Relaxed surfaces of MgBe2O3 (Cmc21)

Miller indices refer to the conventional cell with roughly a = 8.7 Å, b = 5.0 Å, c = 4.5 Å. A slab's termination, or an adsorbate's site, needn't be the most stable one. Unless it was free, the lattice is the bulk crystal's, which may come from another functional.

A (100) slab (12 Be, 6 Mg and 18 O atoms), relaxed in r2SCAN with the first 12 atoms held:
36
Lattice="4.4871 0 0 0 4.9872 0 0 0 25.9223" pbc="T T F"
Mg 0.024 0.933 11.538
O 2.47 1.054 11.538
O 0.226 3.934 11.538
Mg 2.268 4.054 11.538
Be 2.155 1.685 13.071
Be 4.398 3.302 13.071
O 0.524 1.788 13.228
O 2.768 3.199 13.228
O 2.768 0.705 14.227
O 0.524 4.282 14.227
Be 4.398 0.808 14.384
Be 2.155 4.179 14.384
O 0.202 1.452 7.142
O 2.446 3.535 7.142
Mg 2.243 1.563 7.197
Mg 4.486 3.424 7.197
Be 4.399 0.826 8.674
Be 2.155 4.161 8.674
O 2.765 0.698 8.85
O 0.522 4.289 8.85
O 0.525 1.792 9.851
O 2.768 3.195 9.851
Be 2.154 1.683 10.01
Be 4.397 3.304 10.01
O 0.213 1.429 15.932
Mg 2.277 1.551 15.908
Mg 0.033 3.436 15.908
O 2.457 3.558 15.932
Be 4.381 0.785 17.553
Be 2.137 4.202 17.553
O 2.745 0.722 17.653
O 0.502 4.265 17.653
Be 2.061 1.837 18.53
Be 4.305 3.151 18.53
O 0.543 1.802 18.607
O 2.786 3.186 18.607

A (010) slab (20 Be, 10 Mg and 30 O atoms), relaxed in r2SCAN:
60
Lattice="4.4871 0 0 0 8.7567 0 0 0 25.3777" pbc="T T F"
O 2.81 1.685 7.208
O 2.81 7.072 7.208
Mg 4.456 4.378 7.473
Be 4.235 1.479 7.602
O 2.482 4.378 7.612
Be 4.235 7.278 7.602
Mg 2.196 0 7.899
O 0.223 0 7.951
Be 2.191 2.855 8.092
Be 2.191 5.901 8.092
O 0.538 2.67 8.224
O 0.538 6.087 8.224
O 2.793 2.674 9.678
O 2.793 6.083 9.678
Be 4.405 2.847 9.786
Be 4.405 5.91 9.786
Mg 0.015 0 9.963
O 2.467 0 9.979
O 0.249 4.378 10.361
Mg 2.281 4.378 10.46
Be 2.175 1.522 10.626
Be 2.175 7.235 10.626
O 0.542 1.698 10.751
O 0.542 7.059 10.751
O 2.786 1.673 12.152
O 2.786 7.083 12.152
Be 4.415 1.536 12.272
Be 4.415 7.22 12.272
Mg 0.039 4.378 12.353
O 2.489 4.378 12.473
O 0.246 0 12.905
Mg 2.282 0 13.024
Be 2.171 2.842 13.106
Be 2.171 5.915 13.106
O 0.542 2.705 13.225
O 0.542 6.052 13.225
O 2.786 2.681 14.627
O 2.786 6.076 14.627
Be 4.418 2.856 14.752
Be 4.418 5.9 14.752
Mg 0.037 0 14.918
O 2.492 0 15.017
O 0.223 4.378 15.399
Mg 2.259 4.378 15.415
Be 2.161 1.531 15.592
Be 2.161 7.225 15.592
O 0.55 1.704 15.7
O 0.55 7.052 15.7
O 2.782 1.708 17.154
O 2.782 7.048 17.154
Be 4.434 1.523 17.286
Be 4.434 7.234 17.286
O 2.466 4.378 17.427
Mg 4.439 4.378 17.479
O 0.238 0 17.765
Be 1.992 2.899 17.776
Be 1.992 5.857 17.776
Mg 2.213 0 17.905
O 0.566 2.694 18.17
O 0.566 6.063 18.17

A (110) slab (12 Be, 6 Mg and 18 O atoms), relaxed in r2SCAN with the first 12 atoms held:
36
Lattice="4.4871 0 0 0 5.0386 0 0 0 26.2929" pbc="T T F"
O 2.768 1.817 11.494
Be 4.398 1.732 11.661
Be 2.155 3.307 11.773
O 0.524 3.222 11.94
O 0.226 0.713 12.968
Mg 2.268 0.772 13.073
O 2.768 3.92 13.166
Be 4.398 4.107 13.178
Be 2.155 3.4 14.59
O 0.524 3.587 14.602
Mg 0.024 1.696 14.695
O 2.47 1.755 14.799
O 2.802 4.385 7.236
Be 4.271 4.424 7.592
Be 2.082 0.598 7.676
O 0.567 0.711 7.653
O 0.229 3.285 8.644
Mg 2.227 3.288 8.706
O 2.776 1.446 8.822
Be 4.408 1.649 8.791
Be 2.15 0.927 10.271
O 0.524 1.128 10.269
Mg 0.02 4.271 10.374
O 2.464 4.32 10.454
O 2.765 4.28 15.83
Be 4.396 4.2 16.004
Be 2.155 0.731 16.08
O 0.529 0.654 16.265
O 0.218 3.188 17.319
Mg 2.251 3.217 17.418
O 2.778 1.349 17.5
Be 4.413 1.538 17.544
Be 2.017 0.611 18.662
O 0.559 1.006 18.913
Mg 4.459 4.196 19.044
O 2.467 4.232 19.077

A (310) slab (20 Be, 10 Mg and 30 O atoms), relaxed in r2SCAN:
60
Lattice="4.4871 0 0 0 8.6679 0 0 0 25.5059" pbc="T T F"
O 0.541 0.241 7.246
O 0.218 5.602 7.198
Mg 2.216 5.685 7.249
Be 1.994 0.144 7.569
O 0.55 2.893 7.608
Be 2.043 2.829 7.724
O 2.758 1.458 7.948
Be 4.412 1.483 7.99
Be 4.425 4.287 8.101
Mg 4.481 7.297 8.105
O 2.766 4.108 8.239
O 2.483 7.424 8.174
O 0.537 4.561 9.675
O 0.239 1.266 9.778
Be 2.152 4.407 9.768
Mg 2.296 1.358 9.898
Be 2.152 7.19 9.879
O 0.538 7.216 10.027
O 2.782 5.78 10.358
Be 4.418 5.791 10.539
Mg 0.043 2.993 10.71
Be 4.426 8.589 10.694
O 2.487 3.108 10.781
O 2.785 8.385 10.795
O 0.545 0.157 12.205
O 0.243 5.56 12.2
Mg 2.289 5.663 12.258
Be 2.171 8.658 12.295
Be 2.173 2.852 12.426
O 0.542 2.845 12.615
O 2.785 1.4 12.891
Be 4.416 1.393 13.08
Be 4.415 4.255 13.211
Mg 0.045 7.249 13.248
O 2.789 4.088 13.301
O 2.487 7.352 13.306
O 0.244 1.137 14.725
O 0.541 4.528 14.711
Mg 2.286 1.251 14.796
Be 2.182 4.323 14.812
Be 2.174 7.122 14.967
O 0.538 7.133 15.148
O 2.782 5.697 15.479
Mg 0.053 2.887 15.608
Be 4.396 5.722 15.627
O 2.482 2.979 15.728
Be 4.395 8.505 15.738
O 2.781 8.351 15.831
O 0.522 0.136 17.267
O 0.24 5.488 17.332
Mg 2.238 5.615 17.401
Be 2.181 8.625 17.405
Be 2.168 2.762 17.516
O 0.515 2.786 17.557
Be 4.287 1.416 17.782
O 2.793 1.352 17.898
Be 4.237 4.101 17.937
O 2.785 4.004 18.26
Mg 4.459 7.228 18.257
O 2.461 7.311 18.308
